Relaxed structures: Fm-3m BaO(100) on Cmce BaSiN2(010)

6 cells of BaO(100) on 2 of BaSiN2(010), with [011] along [001]; the film is strained by −2.9% and −4.3% in the plane and +2.9% along its normal. The learned potential PET-MAD placed the film on the substrate, for up to three pairs of terminations. DFT then relaxed up to 6 Å on each side of the interface, with the rest of the substrate held and the rest of the film rigid, and the same atoms of each slab alone.

The interface (74 Ba, 64 N, 42 O and 32 Si atoms), relaxed in r2SCAN+rVV10:
212
Lattice="0 7.5741 0 -11.1989 0 0 0 0 53.76" pbc="T T F"
Ba -8.394 0.371 6.641
Ba -2.795 0.371 6.641
Ba -11.195 3.434 6.635
Ba -5.595 3.434 6.635
N -5.6 0.67 7.349
N 0 0.67 7.349
N -8.398 3.132 7.351
N -2.798 3.132 7.351
N -9.798 5.685 7.437
N -6.998 5.688 7.434
N -4.199 5.685 7.437
N -1.398 5.688 7.434
Si -8.396 4.818 7.916
Si -2.797 4.818 7.916
Si -11.197 6.558 7.915
Si -5.598 6.558 7.915
Si -11.196 1.087 9.076
Si -5.597 1.087 9.076
Si -8.396 2.716 9.078
Si -2.796 2.716 9.078
N -9.796 1.901 9.639
N -6.998 1.9 9.64
N -4.196 1.901 9.639
N -1.398 1.9 9.64
N -8.396 4.391 9.648
N -2.797 4.391 9.648
N -11.197 6.987 9.646
N -5.598 6.987 9.646
Ba -11.198 4.317 10.371
Ba -5.598 4.317 10.371
Ba -8.395 7.06 10.369
Ba -2.796 7.06 10.369
Ba -5.599 0.492 12.318
Ba 0 0.492 12.318
Ba -8.399 3.295 12.318
Ba -2.8 3.295 12.318
N -8.399 0.611 13.033
N -2.8 0.611 13.033
N -5.599 3.176 13.033
N 0 3.176 13.033
N -9.799 5.681 13.083
N -6.999 5.681 13.083
N -4.2 5.681 13.083
N -1.4 5.681 13.083
Si -5.599 4.85 13.628
Si 0 4.85 13.628
Si -8.399 6.511 13.628
Si -2.8 6.511 13.628
Si -8.399 1.063 14.749
Si -2.8 1.063 14.749
Si -5.599 2.724 14.749
Si 0 2.724 14.749
N -9.799 1.893 15.293
N -6.999 1.893 15.293
N -4.2 1.893 15.293
N -1.4 1.893 15.293
N -5.599 4.398 15.343
N 0 4.398 15.343
N -8.399 6.963 15.343
N -2.8 6.963 15.343
Ba -8.399 4.279 16.059
Ba -2.8 4.279 16.059
Ba -5.599 7.082 16.059
Ba 0 7.082 16.059
Ba -8.399 0.492 18.003
Ba -2.8 0.492 18.003
Ba -5.599 3.295 18.003
Ba 0 3.295 18.003
N -5.599 0.611 18.719
N 0 0.611 18.719
N -8.399 3.176 18.719
N -2.8 3.176 18.719
N -9.799 5.681 18.768
N -6.999 5.681 18.768
N -4.2 5.681 18.768
N -1.4 5.681 18.768
Si -8.399 4.85 19.313
Si -2.8 4.85 19.313
Si -5.599 6.511 19.313
Si 0 6.511 19.313
Si -5.599 1.063 20.434
Si 0 1.063 20.434
Si -8.399 2.724 20.434
Si -2.8 2.724 20.434
N -9.799 1.893 20.979
N -6.999 1.893 20.979
N -4.2 1.893 20.979
N -1.4 1.893 20.979
N -8.399 4.398 21.029
N -2.8 4.398 21.029
N -5.599 6.963 21.029
N 0 6.963 21.029
Ba -5.599 4.279 21.744
Ba 0 4.279 21.744
Ba -8.399 7.082 21.744
Ba -2.8 7.082 21.744
Ba -5.589 0.503 23.681
Ba -0.015 0.503 23.68
Ba -8.393 3.27 23.672
Ba -2.812 3.269 23.678
N -8.395 0.604 24.413
N -2.808 0.614 24.435
N -5.601 3.157 24.434
N -0.016 3.166 24.418
N -9.802 5.669 24.447
N -7.001 5.668 24.423
N -4.202 5.671 24.401
N -1.405 5.679 24.416
Si -5.595 4.842 24.981
Si -0.016 4.846 24.979
Si -8.394 6.499 24.976
Si -2.81 6.503 24.981
Si -8.398 1.036 26.14
Si -0.014 2.738 26.148
Si -2.807 1.011 26.188
Si -5.602 2.756 26.183
N -9.802 1.889 26.649
N -7.025 1.912 26.685
N -4.208 1.881 26.706
N -1.387 1.859 26.692
N -5.596 4.439 26.703
N -0.013 4.421 26.703
N -8.398 6.928 26.701
N -2.812 6.902 26.703
Ba -8.483 4.201 27.306
Ba -2.757 4.226 27.303
Ba -11.109 7.144 27.324
Ba -5.671 7.119 27.307
Ba -8.032 1.785 29.763
Ba -4.297 1.894 29.782
Ba -0.559 1.954 29.792
O -2.478 3.802 29.971
O -6.085 7.528 29.976
O -9.732 3.789 30.142
O -10.041 7.524 30.076
O -6.236 3.718 30.345
Ba -0.568 5.612 30.316
Ba -8.004 5.711 30.329
Ba -4.283 5.666 30.266
O -2.365 0.043 30.366
O -4.292 5.655 32.826
Ba -9.938 0.032 32.913
Ba -6.13 0.026 32.946
Ba -2.408 0.05 32.929
O -8.035 1.782 32.941
O -0.545 1.954 32.929
Ba -9.838 3.71 32.909
Ba -6.179 3.698 32.923
O -0.549 5.601 32.888
O -8.029 5.729 32.899
O -4.291 1.883 33.025
Ba -2.444 3.726 32.953
Ba -8.023 1.874 35.776
Ba -4.29 1.874 35.776
Ba -0.557 1.874 35.776
O -9.889 3.768 35.776
O -6.156 3.768 35.776
O -2.423 3.768 35.776
Ba -8.023 5.661 35.776
Ba -4.29 5.661 35.776
Ba -0.557 5.661 35.776
O -9.889 7.554 35.776
O -6.156 7.554 35.776
O -2.423 7.554 35.776
O -8.023 1.874 38.612
O -4.29 1.874 38.612
O -0.557 1.874 38.612
Ba -9.889 3.768 38.612
Ba -6.156 3.768 38.612
Ba -2.423 3.768 38.612
O -8.023 5.661 38.612
O -4.29 5.661 38.612
O -0.557 5.661 38.612
Ba -9.889 7.554 38.612
Ba -6.156 7.554 38.612
Ba -2.423 7.554 38.612
Ba -8.023 1.874 41.449
Ba -4.29 1.874 41.449
Ba -0.557 1.874 41.449
O -9.889 3.768 41.449
O -6.156 3.768 41.449
O -2.423 3.768 41.449
Ba -8.023 5.661 41.449
Ba -4.29 5.661 41.449
Ba -0.557 5.661 41.449
O -9.889 7.554 41.449
O -6.156 7.554 41.449
O -2.423 7.554 41.449
Ba -9.888 3.769 44.301
Ba -6.155 3.769 44.301
Ba -2.422 3.769 44.301
Ba -9.888 7.556 44.301
Ba -6.155 7.556 44.301
Ba -2.422 7.556 44.301
O -8.023 1.878 44.369
O -4.29 1.878 44.369
O -0.557 1.878 44.369
O -8.023 5.665 44.369
O -4.29 5.665 44.369
O -0.557 5.665 44.369
O -9.889 3.763 46.939
O -6.157 3.763 46.939
O -2.424 3.763 46.939
O -9.889 7.55 46.939
O -6.157 7.55 46.939
O -2.424 7.55 46.939
Ba -8.021 1.872 47.128
Ba -4.288 1.872 47.128
Ba -0.555 1.872 47.128
Ba -8.021 5.659 47.128
Ba -4.288 5.659 47.128
Ba -0.555 5.659 47.128

The strained slab of Fm-3m BaO(100) alone (42 Ba and 42 O atoms), relaxed in r2SCAN+rVV10:
84
Lattice="0 7.5741 0 -11.1989 0 0 0 0 30.24" pbc="T T F"
Ba -8.025 1.87 6.615
Ba -4.292 1.87 6.615
Ba -0.559 1.87 6.615
Ba -8.025 5.657 6.615
Ba -4.292 5.657 6.615
Ba -0.559 5.657 6.615
O -9.891 3.763 6.792
O -6.158 3.763 6.792
O -2.425 3.763 6.792
O -9.891 7.55 6.792
O -6.158 7.55 6.792
O -2.425 7.55 6.792
O -8.025 1.871 9.32
O -4.292 1.871 9.32
O -0.559 1.871 9.32
O -8.025 5.658 9.32
O -4.292 5.658 9.32
O -0.559 5.658 9.32
Ba -9.891 3.764 9.433
Ba -6.158 3.764 9.433
Ba -2.425 3.764 9.433
Ba -9.891 7.551 9.433
Ba -6.158 7.551 9.433
Ba -2.425 7.551 9.433
Ba -8.024 1.871 12.283
Ba -4.292 1.871 12.283
Ba -0.558 1.871 12.283
O -9.891 3.765 12.283
O -6.158 3.765 12.283
O -2.425 3.765 12.283
Ba -8.024 5.658 12.283
Ba -4.292 5.658 12.283
Ba -0.558 5.658 12.283
O -9.891 7.552 12.283
O -6.158 7.552 12.283
O -2.425 7.552 12.283
O -8.024 1.871 15.12
O -4.292 1.871 15.12
O -0.558 1.871 15.12
Ba -9.891 3.765 15.12
Ba -6.158 3.765 15.12
Ba -2.425 3.765 15.12
O -8.024 5.658 15.12
O -4.292 5.658 15.12
O -0.558 5.658 15.12
Ba -9.891 7.552 15.12
Ba -6.158 7.552 15.12
Ba -2.425 7.552 15.12
Ba -8.024 1.871 17.957
Ba -4.292 1.871 17.957
Ba -0.558 1.871 17.957
O -9.891 3.765 17.957
O -6.158 3.765 17.957
O -2.425 3.765 17.957
Ba -8.024 5.658 17.957
Ba -4.292 5.658 17.957
Ba -0.558 5.658 17.957
O -9.891 7.552 17.957
O -6.158 7.552 17.957
O -2.425 7.552 17.957
Ba -9.89 3.766 20.809
Ba -6.157 3.766 20.809
Ba -2.424 3.766 20.809
Ba -9.89 7.553 20.809
Ba -6.157 7.553 20.809
Ba -2.424 7.553 20.809
O -8.025 1.875 20.877
O -4.292 1.875 20.877
O -0.559 1.875 20.877
O -8.025 5.662 20.877
O -4.292 5.662 20.877
O -0.559 5.662 20.877
O -9.891 3.76 23.446
O -6.158 3.76 23.446
O -2.425 3.76 23.446
O -9.891 7.547 23.446
O -6.158 7.547 23.446
O -2.425 7.547 23.446
Ba -8.022 1.869 23.635
Ba -4.289 1.869 23.635
Ba -0.556 1.869 23.635
Ba -8.022 5.656 23.635
Ba -4.289 5.656 23.635
Ba -0.556 5.656 23.635
